Relaxed surfaces of Sb2Li3Na3 (P3m1)

Miller indices refer to the conventional cell with roughly a = 4.9 Å, c = 9.3 Å. A slab's termination, or an adsorbate's site, needn't be the most stable one. Unless it was free, the lattice is the bulk crystal's, which may come from another functional.

A (0001) slab (6 Li, 6 Na and 4 Sb atoms), relaxed in r2SCAN+rVV10 with the first 8 atoms held:
16
Lattice="4.89 0 0 -2.445 4.2348 0 0 0 31.7568" pbc="T T F"
Li 0 2.823 12.054
Li 0 0 13.347
Sb 2.445 1.412 13.485
Na 0 2.823 15.056
Na 2.445 1.412 16.701
Li 0 0 18.294
Sb 0 2.823 18.294
Na 2.445 1.412 19.763
Na 2.445 1.412 7.454
Li 0 0 9
Sb 0 2.823 8.961
Na 2.445 1.412 10.474
Li 0 2.823 21.314
Li 0 0 22.622
Sb 2.445 1.412 22.789
Na 0 2.823 24.265

A (11-20) slab (15 Li, 15 Na and 10 Sb atoms), relaxed in r2SCAN+rVV10:
40
Lattice="8.4696 0 0 0 9.291 0 0 0 24.5999" pbc="T T F"
Na 5.593 1.583 7.003
Na 2.816 6.185 7.191
Sb 2.933 0.083 7.398
Na 5.56 7.605 7.479
Li 0.321 0.105 7.554
Sb 5.513 4.519 7.554
Li 8.159 4.275 7.653
Li 3.098 2.94 7.84
Sb 7.095 0.047 9.748
Li 4.283 0.166 9.803
Li 6.694 3.056 9.808
Sb 1.4 4.568 9.793
Na 1.575 7.751 9.795
Li 4.181 4.645 9.913
Na 7.082 6.101 9.91
Na 1.389 1.549 9.957
Sb 2.883 0.058 12.3
Na 5.734 1.47 12.3
Li 2.982 3.074 12.3
Li 8.412 4.283 12.3
Sb 5.599 4.506 12.3
Na 2.713 6.109 12.3
Na 5.586 7.715 12.3
Li 0.07 9.211 12.3
Na 1.389 1.549 14.642
Li 4.181 4.645 14.687
Na 7.082 6.101 14.69
Li 4.283 0.166 14.797
Li 6.694 3.056 14.792
Sb 1.4 4.568 14.807
Na 1.575 7.751 14.804
Sb 7.095 0.047 14.852
Li 3.098 2.94 16.76
Li 8.159 4.275 16.947
Li 0.321 0.105 17.046
Sb 5.513 4.519 17.046
Na 5.56 7.605 17.121
Sb 2.933 0.083 17.202
Na 2.816 6.185 17.408
Na 5.593 1.583 17.596

A (0001) slab (6 Li, 6 Na and 4 Sb atoms), relaxed in r2SCAN+rVV10 with the first 8 atoms held:
16
Lattice="4.89 0 0 -2.445 4.2348 0 0 0 31.8197" pbc="T T F"
Na 2.445 1.412 12.057
Li 0 0 13.651
Sb 0 2.823 13.65
Na 2.445 1.412 15.119
Li 0 2.823 16.701
Li 0 0 17.994
Sb 2.445 1.412 18.132
Na 0 2.823 19.703
Li 0 2.823 7.679
Li 0 0 8.706
Sb 2.445 1.412 8.759
Na 0 2.823 10.471
Na 2.445 1.412 21.352
Li 0 0 22.904
Sb 0 2.823 22.954
Na 2.445 1.412 24.439

A (10-10) slab (9 Li, 9 Na and 6 Sb atoms), relaxed in r2SCAN+rVV10 with the first 10 atoms held:
24
Lattice="4.89 0 0 0 9.291 0 0 0 27.5245" pbc="T T F"
Li 2.445 0.05 11.645
Li 2.445 4.393 11.645
Sb 0 0.05 13.056
Li 0 3.1 13.056
Na 0 6.102 13.056
Na 2.445 1.518 14.468
Sb 2.445 4.532 14.468
Na 2.445 7.747 14.468
Li 0 0.05 15.88
Li 0 4.393 15.88
Li 0 0.144 7.575
Na 2.445 6.136 8.748
Sb 2.445 0.045 8.792
Li 2.445 2.93 9.107
Sb 0 4.506 10.164
Na 0 7.71 10.248
Na 0 1.491 10.297
Li 2.445 3.091 17.206
Na 2.445 6.141 17.212
Sb 2.445 0.062 17.373
Sb 0 4.577 18.649
Na 0 1.582 18.705
Na 0 7.68 18.72
Li 2.445 4.458 19.837

A (20-21) slab (15 Li, 15 Na and 10 Sb atoms), relaxed in r2SCAN+rVV10 with the first 16 atoms held:
40
Lattice="4.89 0 0 2.445 19.0584 0 0 0 26.1671" pbc="T T F"
Sb 4.89 12.85 11.169
Li 4.89 1.768 11.539
Li 2.445 8.166 11.549
Na 4.89 15.985 11.883
Na 4.89 4.695 12.206
Li 2.445 12.401 12.514
Na 4.89 18.97 12.564
Sb 4.89 7.852 12.926
Sb 2.445 2.85 13.233
Li 4.89 10.827 13.603
Li 2.445 17.225 13.614
Na 2.445 5.985 13.948
Na 4.89 13.754 14.27
Li 4.89 2.401 14.579
Na 2.445 8.97 14.628
Sb 4.89 16.911 14.99
Li 4.89 9.231 7.619
Na 2.445 5.796 7.97
Li 2.445 2.718 8.135
Sb 2.445 8.849 8.772
Sb 4.89 3.796 9.062
Li 4.89 18.124 9.644
Li 2.445 11.567 9.747
Na 4.89 6.916 9.825
Na 2.445 14.752 10.126
Li 2.445 3.603 10.604
Na 4.89 9.894 10.57
Sb 2.445 17.855 10.81
Sb 2.445 11.945 15.298
Li 2.445 0.816 15.585
Li 4.89 6.977 15.619
Na 2.445 14.993 15.956
Na 2.445 3.763 16.287
Li 4.89 11.66 16.415
Na 2.445 18.071 16.68
Sb 2.445 6.786 17.109
Sb 4.89 1.926 17.324
Na 4.89 4.949 18.195
Na 4.89 8.316 18.21
Li 2.445 1.531 18.446
